Relaxed structures: amorphous Mg50Si50 oxynitride with 30% N

A learned potential made each cell by melting and quenching, and DFT then relaxed it at 0 K.

A cell of the glass, with its volume free (Mg21N16O39Si21), relaxed in r2SCAN+rVV10:
97
Lattice="10.3762 0 0 0 10.3762 0 0 0 10.3762" pbc="T T T"
O 3.182 1.856 0.137
O 5.03 8.131 0.205
O 9.073 7.841 0.302
Mg 7.928 9.503 0.305
Si 9.424 3.928 0.41
Si 7.317 1.86 0.491
O 6.275 5.854 0.63
O 8.718 0.877 0.667
N 0.987 0.325 0.786
Mg 2.32 8.056 1.207
Mg 5.296 9.948 1.202
Si 2.508 0.932 1.314
O 9.321 5.303 1.335
Si 5.286 6.849 1.324
O 3.702 6.297 1.381
Si 10.062 1.132 1.507
N 10.232 2.822 1.47
O 2.182 4.272 1.501
Si 9.515 6.971 1.555
O 3.439 10.072 1.765
O 0.683 7.312 2.004
O 6.951 2.178 2.094
O 7.068 9.478 2.111
O 4.701 3.852 2.208
Si 3.437 4.923 2.314
Si 1.161 3.384 2.406
O 2.111 1.923 2.636
N 5.643 7.346 2.872
O 9.751 0.538 3.017
Si 5.945 3.132 3.009
N 8.616 7.243 3.013
Si 7.123 8.151 3.169
Mg 8.785 5.099 3.515
Mg 7.307 0.65 3.581
O 6.868 4.317 3.605
N 0.581 4.202 3.727
Mg 0.036 7.987 3.789
N 3.166 5.359 3.912
O 1.444 9.538 3.96
O 5.514 1.985 4.09
Si 0.162 0.111 4.423
Mg 5.038 6.157 4.429
Mg 2.73 1.111 4.502
Si 1.624 5.23 4.649
N 6.982 9.004 4.635
O 8.264 1.917 4.839
O 1.005 6.77 4.947
O 0.83 1.357 5.227
Mg 2.495 8.347 5.217
Mg 10.204 3.134 5.4
Mg 7.203 4.053 5.507
O 9.012 4.742 5.523
N 9.664 9.533 5.463
O 3.857 10.23 5.564
O 3.302 2.562 5.706
O 6.408 5.818 5.78
O 4.159 7.336 5.917
Mg 5.36 9.055 5.876
Si 8.087 9.1 5.934
Mg 5.012 1.733 6.025
N 1.464 4.558 6.28
Mg 9.923 6.292 6.342
Si 7.894 1.561 6.387
Si 2.892 3.764 6.649
N 7.257 0.051 6.779
O 6.729 2.657 6.835
O 4.199 4.767 6.756
N 8.249 7.609 6.817
O 1.9 8.687 7.009
Si 7.116 6.385 7.108
Mg 0.155 0.421 7.151
O 9.3 2.033 7.155
Si 4.238 6.324 7.221
Mg 3.237 10.068 7.465
O 4.318 1.4 8.025
O 7.861 5.241 8.016
O 4.879 9.129 8.05
O 0.379 6.782 8.143
O 2.9 6.483 8.195
N 5.654 6.604 8.164
O 2.665 3.395 8.303
Mg 8.769 3.531 8.254
Si 1.741 7.708 8.286
Mg 6.047 0.408 8.412
Mg 1.319 4.967 8.433
N 1.766 0.778 8.466
Mg 9.093 7.964 8.719
O 9.956 9.764 8.813
Si 2.986 1.865 8.878
Si 5.677 8.095 9.029
O 7.174 8.605 9.158
O 10.257 4.186 9.415
Mg 6.665 4.874 9.524
Si 1.024 10.024 9.552
N 1.913 8.574 9.694
N 7.914 3.312 10.176
N 6.27 0.752 10.29

A cell of the glass, with its volume free (Mg21N16O39Si21), relaxed in r2SCAN+rVV10:
97
Lattice="10.6545 0 0 0 10.6545 0 0 0 10.6545" pbc="T T T"
N 4.924 6.703 0.085
Si 8.745 8.704 0.222
Mg 0.916 4.898 0.28
N 4.383 2.022 0.376
Si 6.083 2.02 0.528
N 8.526 6.981 0.529
O 0.709 2.958 0.667
O 3.001 4.649 0.712
O 6.686 0.581 0.952
Si 3.85 5.995 1.135
Mg 6.459 6.699 1.631
O 5.86 8.727 1.558
O 2.763 7.033 1.746
N 8.559 9.503 1.704
O 6.373 3.097 1.751
N 0.305 5.933 1.871
Si 9.327 6.221 1.891
Si 6.946 9.903 1.871
Mg 4.12 3.404 1.965
O 8.102 5.079 2.013
Mg 0.123 2.282 2.332
O 4.873 5.388 2.275
O 8.808 2.641 2.712
Si 7.616 3.697 2.681
Si 1.447 6.821 2.755
N 1.021 8.39 3.195
Mg 9.833 9.163 3.245
O 9.139 7.02 3.314
O 6.588 10.402 3.388
Mg 8.242 0.967 3.546
O 10.123 0.5 3.561
Mg 5.324 8.736 3.627
O 6.588 7.096 3.695
O 3.56 9.494 3.943
N 4.174 3.115 3.98
N 1.303 2.21 4.1
Mg 5.236 5.079 4.11
O 2.068 6.028 4.12
O 7.018 4.052 4.176
Si 2.037 9.1 4.28
Si 8.018 7.392 4.45
Si 2.738 2.746 4.662
O 8.473 8.923 4.737
Si 0.371 0.981 4.847
Mg 5.667 2.123 5.101
N 7.479 1.351 5.361
Mg 7.092 10.068 5.434
N 1.211 10.231 5.356
Si 2.816 6.465 5.541
N 4.433 6.021 5.632
Mg 8.246 4.445 5.742
O 5.7 8.838 5.679
N 2.341 8.11 5.818
N 8.136 6.502 5.93
Mg 3.98 9.535 5.961
O 4.342 0.736 6.137
O 10.107 1.502 6.106
O 2.785 2.864 6.324
Mg 5.927 7.128 6.485
Si 8.522 1.621 6.617
Si 1.106 9.032 6.615
O 2.223 5.589 6.847
O 10.292 8.254 6.81
Mg 3.971 4.595 6.982
Si 3.889 1.894 7.131
O 5.199 2.903 7.121
O 10.398 5.573 7.126
Si 9.389 6.876 7.066
O 8.299 3.157 7.212
O 8.33 0.468 7.807
Si 1.118 5.461 8.064
N 1.43 9.655 8.132
O 5.48 7.283 8.337
Mg 6.714 3.5 8.414
Mg 9.882 10.148 8.532
N 3.127 1.516 8.61
O 8.824 7.005 8.563
O 1.386 4.046 8.82
O 4.408 4.741 8.848
Si 1.71 0.472 8.917
O 0.269 1.169 9.013
O 1.281 6.565 9.227
Mg 7.004 0.269 9.279
Si 5.441 5.955 9.311
N 6.969 5.223 9.394
O 5.056 10.377 9.519
Mg 10.477 2.972 9.605
Si 8.471 5.886 9.746
O 6.848 2.179 9.771
Mg 3.11 3.492 9.781
Mg 1.269 8.375 9.805
O 9.64 4.776 9.945
O 7.537 9.161 9.857
Si 3.904 0.735 10.028
Mg 5.594 8.525 10.036
O 10.158 9.056 10.148
O 2.464 10.597 10.349

A cell of the glass, with its volume free (Mg21N16O39Si21), relaxed in r2SCAN+rVV10:
97
Lattice="10.489 0 0 0 10.489 0 0 0 10.489" pbc="T T T"
N 0.585 5.473 0.163
Mg 4.686 6.692 0.188
Si 7.951 7.878 0.39
O 7.162 0.863 0.508
Mg 6.249 2.569 0.604
Mg 7.299 5.206 0.717
O 0.425 8.032 0.735
N 10.041 0.289 0.887
Si 0.827 9.649 0.96
O 8.746 6.544 1.106
O 4.404 9.276 1.069
Si 10.352 6.515 1.167
O 2.868 6.885 1.283
Si 8.392 0.165 1.393
Si 2.903 2.969 1.413
N 7.783 9.09 1.511
N 4.513 2.553 1.707
O 5.386 5.795 1.801
O 7.158 3.724 2.076
Mg 5.957 9.639 2.144
O 2.037 1.9 2.275
O 2.655 4.397 2.265
Si 2.192 5.912 2.41
Mg 3.319 8.447 2.504
O 1.497 9.347 2.516
O 0.557 6.266 2.646
Mg 0.154 1.738 2.69
N 8.316 1.143 2.841
Mg 5.285 4.041 2.778
Si 8.224 2.901 2.976
O 9.703 3.43 2.99
Si 5.699 6.58 3.196
O 7.278 6.888 3.168
O 5.024 8.056 3.383
Mg 3.756 1.583 3.481
O 5.942 0.28 3.837
O 2.657 6.487 3.862
O 3.307 10.219 4.04
Si 1.699 9.995 4.052
O 0.55 0.595 4.253
Si 7.375 0.958 4.299
O 5.347 5.401 4.284
O 7.25 2.686 4.392
Mg 0.715 7.046 4.518
O 9.418 7.942 4.463
Si 8.054 7.111 4.563
Mg 5.149 9.326 4.958
O 3.713 3.078 5.065
Mg 3.574 5.229 5.134
O 8.232 5.625 5.148
O 1.309 8.869 5.18
Mg 9.792 9.769 5.177
O 6.95 7.968 5.496
N 8.148 0.327 5.584
Mg 7.088 4.16 5.675
O 0.606 5.779 6.022
Si 4.404 2.757 6.513
O 4.874 1.182 6.554
O 5.517 3.89 6.74
Mg 9.341 5.415 6.687
O 3.061 6.315 6.719
O 4.273 9.098 6.685
Mg 1.387 9.359 7.123
Si 7.129 7.884 7.172
Si 8.228 0.092 7.252
O 8.233 4.02 7.328
Si 1.537 6.142 7.3
Si 4.072 0.033 7.45
O 2.477 0.398 7.436
O 8.696 7.224 7.353
N 9.855 9.8 7.521
O 6.1 6.719 7.614
Mg 4.305 7.415 7.685
N 7.073 9.41 7.804
O 3.525 2.902 7.925
N 0.863 7.543 8.099
Si 9.749 8.22 8.217
N 8.069 1.387 8.35
N 1.689 4.841 8.399
Mg 6.145 4.866 8.371
Si 8.342 3.08 8.719
Si 3.127 4.134 8.966
N 4.469 0.132 9.117
Mg 6.536 0.239 9.235
Mg 2.608 1.325 9.237
N 10.015 3.015 9.302
O 4.334 5.145 9.333
Mg 9.863 0.948 9.356
O 3.631 7.955 9.45
N 7.153 3.788 9.737
Si 0.724 4.103 9.721
O 8.978 8.264 9.652
Mg 1.787 7.132 9.955
Si 3.641 9.504 10.131
N 2.322 3.208 10.244
N 2.028 10.049 10.326
O 6.638 7.068 10.392

A cell of the glass, with its volume free (Mg21N16O39Si21), relaxed in r2SCAN+rVV10:
97
Lattice="10.4781 0 0 0 10.4781 0 0 0 10.4781" pbc="T T T"
N 0.273 6.814 0.041
Si 7.204 1.76 0.22
Mg 10.245 2.579 0.44
N 3.44 4.824 0.404
O 6.225 5.183 0.386
Si 9.075 6.653 0.355
O 7.899 0.32 0.646
O 0.584 0.72 0.64
O 8.27 8.138 0.578
Mg 9.556 9.766 0.563
O 4.48 7.327 0.679
Si 2.938 3.229 0.871
Si 4.805 5.719 0.912
Mg 1.51 5.554 0.995
O 4.97 0.366 1.148
O 1.332 3.542 1.09
Mg 7.681 4.159 1.361
O 6.639 2.48 1.577
Mg 6.883 9.329 1.553
O 8.856 5.709 1.667
O 9.135 2.904 2.115
Si 1.028 0.29 2.2
Mg 3.605 8.508 2.162
N 2.664 10.421 2.321
Si 4.016 0.978 2.39
N 3.65 2.718 2.383
O 10.358 9.653 2.476
O 5.038 5.403 2.582
O 1.21 6.246 2.789
O 5.532 8.607 2.98
O 0.65 1.575 3.248
Mg 9.864 5.849 3.343
Mg 7.018 1.862 3.378
Si 4.398 4.052 3.364
Si 9.821 2.614 3.509
O 7.419 10.117 3.635
O 3.375 7.39 3.742
N 5.036 0.754 3.773
Mg 1.993 2.956 3.802
Si 2.278 6.236 4.01
Mg 9.256 9.421 4.043
O 0.135 3.94 4.072
Mg 5.203 6.818 4.138
Si 5.864 9.783 4.08
N 3.012 4.697 4.163
N 5.616 3.313 4.266
O 9.223 7.518 4.33
N 8.696 2.094 4.681
Si 4.846 1.959 5.036
O 8.231 5.259 4.96
O 3.26 2.217 5.224
O 1.449 6.611 5.389
Si 8.262 6.821 5.402
O 6.804 7.575 5.415
O 5.385 9.472 5.621
Mg 9.752 4.088 5.848
O 5.203 5.602 5.761
O 9.74 10.205 5.824
Mg 6.639 4.094 5.898
Si 9.339 1.286 6.004
Mg 3.164 4.014 6.107
O 5.784 1.801 6.326
O 0.231 2.212 6.312
Si 6.075 8.443 6.709
Si 1.488 6.263 7.005
O 8.65 6.966 6.991
N 0.196 5.244 7.315
Si 4.655 5.987 7.261
Mg 0.34 9.518 7.31
N 2.998 5.663 7.442
O 8.522 1.445 7.478
N 8.29 4.106 7.479
O 2.417 3.032 7.635
O 7.117 9.332 7.593
Mg 6.54 0.756 7.717
Si 1.155 2.099 7.704
N 5.143 7.532 7.751
O 1.164 7.728 7.797
Si 9.155 5.599 7.913
O 1.358 0.532 8.005
O 5.271 4.688 8.111
Si 8.851 2.812 8.453
O 0.013 2.641 8.8
Mg 8.149 8.148 8.79
Mg 3.531 4.027 8.899
O 10.012 9.045 9.131
Mg 6.897 4.63 9.155
O 4.116 10.198 9.232
N 8.42 6.117 9.347
Mg 4.019 8.272 9.37
N 6.079 1.59 9.46
Si 0.796 7.967 9.46
Mg 2.16 0.239 9.805
N 8.303 2.933 10.037
O 2.124 8.714 9.982
Si 4.642 1.009 10.051
N 3.289 2.055 10.188
